Relaxed structures: Si0.46875Ge0.53125/Si0.15625Ge0.84375 on Si0.28125Ge0.71875(001)

Each layer is strained to the substrate's lattice, and an alloy is one quasirandom cell.

Bulk Si0.46875Ge0.53125, strained in its (001) plane (17 Ge and 15 Si atoms), relaxed in r2SCAN+rVV10:
32
Lattice="7.904 0 0 0 7.904 0 0 0 11.0094" pbc="T T T"
Ge 3.987 0.012 0.653
Ge 7.869 0.014 0.712
Ge 0.026 3.939 0.712
Ge 3.924 3.941 0.653
Ge 1.993 0.004 2.07
Si 5.91 0.03 2.091
Si 1.992 3.947 2.07
Ge 5.91 3.922 2.091
Si 5.897 1.947 3.462
Ge 2.007 2.006 3.462
Ge 2.007 5.896 3.464
Ge 5.898 5.959 3.464
Si 3.977 1.975 4.836
Ge 7.876 1.975 4.837
Ge -0.001 5.928 4.874
Si 3.953 5.927 4.868
Si 0.024 0.012 6.225
Si 3.928 0.011 6.171
Si 3.985 3.94 6.171
Si 7.872 3.939 6.225
Si 1.992 0.031 7.542
Ge 5.913 0.026 7.548
Ge 1.992 3.921 7.541
Si 5.913 3.925 7.548
Si 2.006 1.948 8.922
Si 5.898 2.004 8.922
Ge 5.897 5.897 8.924
Ge 2.007 5.959 8.923
Ge 0 1.976 10.265
Si 3.952 1.977 10.267
Si 3.956 5.929 10.316
Ge 7.9 5.929 10.318

A superlattice of the two layers (68 Ge and 28 Si atoms), relaxed in r2SCAN:
96
Lattice="7.904 0 0 0 7.904 0 0 0 33.402" pbc="T T T"
Ge 3.988 0.036 0.683
Ge 7.869 0.012 0.732
Ge 0.015 3.942 0.73
Ge 3.935 3.919 0.671
Ge 1.992 0.009 2.09
Si 5.912 0.029 2.115
Si 1.993 3.943 2.078
Ge 5.91 3.924 2.119
Si 5.899 1.947 3.482
Ge 2.005 2.009 3.48
Ge 2.008 5.895 3.473
Ge 5.896 5.96 3.484
Si 3.977 1.976 4.849
Ge 7.877 1.976 4.853
Ge 0.001 5.927 4.884
Si 3.951 5.928 4.88
Si 0.025 0.011 6.233
Si 3.926 0.011 6.179
Si 3.985 3.941 6.179
Si 7.873 3.94 6.234
Si 1.991 0.031 7.547
Ge 1.992 3.922 7.546
Ge 5.912 0.026 7.551
Si 5.913 3.926 7.551
Si 2.006 1.948 8.921
Si 5.898 2.005 8.921
Ge 5.896 5.896 8.924
Ge 2.006 5.959 8.924
Ge 0 1.977 10.263
Si 3.951 1.978 10.263
Si 3.955 5.927 10.313
Ge 7.899 5.928 10.317
Ge 3.988 0.012 11.653
Ge 7.868 0.015 11.716
Ge 0.028 3.938 11.718
Ge 3.922 3.941 11.66
Ge 1.994 0.004 13.066
Si 5.908 0.031 13.092
Si 1.991 3.947 13.083
Ge 5.911 3.921 13.092
Si 5.895 1.948 14.463
Ge 2.009 1.996 14.466
Ge 2.007 5.906 14.469
Ge 5.897 5.958 14.458
Ge 7.876 1.948 15.832
Si 3.978 1.974 15.832
Si 3.96 5.928 15.859
Ge 7.897 5.953 15.872
Ge 3.957 0.007 17.212
Si 7.9 0.014 17.246
Ge 3.969 3.943 17.211
Ge 7.888 3.935 17.248
Ge 1.954 0.012 18.617
Ge 5.951 0.033 18.642
Ge 1.983 3.939 18.633
Ge 5.921 3.919 18.677
Ge 1.965 5.931 20.031
Ge 5.939 5.935 20.042
Ge 1.995 1.971 20.066
Si 5.912 1.969 20.067
Si 3.979 1.972 21.417
Ge 3.951 5.932 21.432
Ge 7.878 1.976 21.462
Ge 0.001 5.928 21.483
Ge 3.956 0.03 22.818
Si 7.902 0.004 22.837
Ge 3.957 3.922 22.818
Si 7.901 3.947 22.838
Ge 1.952 0.008 24.217
Ge 5.954 0.003 24.222
Ge 1.948 3.944 24.223
Ge 5.958 3.948 24.229
Ge 1.965 5.933 25.645
Ge 5.939 5.932 25.645
Ge 1.961 1.971 25.651
Ge 5.943 1.972 25.651
Ge 3.952 1.975 27.048
Ge 0 1.947 27.09
Ge 3.956 5.929 27.053
Ge 7.9 5.955 27.095
Ge 3.957 0.003 28.473
Si 7.898 0.007 28.486
Ge 3.954 3.949 28.473
Ge 7.901 3.944 28.486
Ge 1.951 0.005 29.861
Ge 5.952 0.033 29.89
Ge 1.978 3.948 29.895
Ge 5.925 3.921 29.906
Ge 1.998 1.964 31.308
Si 5.907 1.977 31.305
Ge 1.966 5.94 31.293
Ge 5.937 5.928 31.283
Si 3.979 1.97 32.666
Ge 7.876 1.976 32.688
Ge 3.958 5.936 32.692
Ge 7.896 5.929 32.723
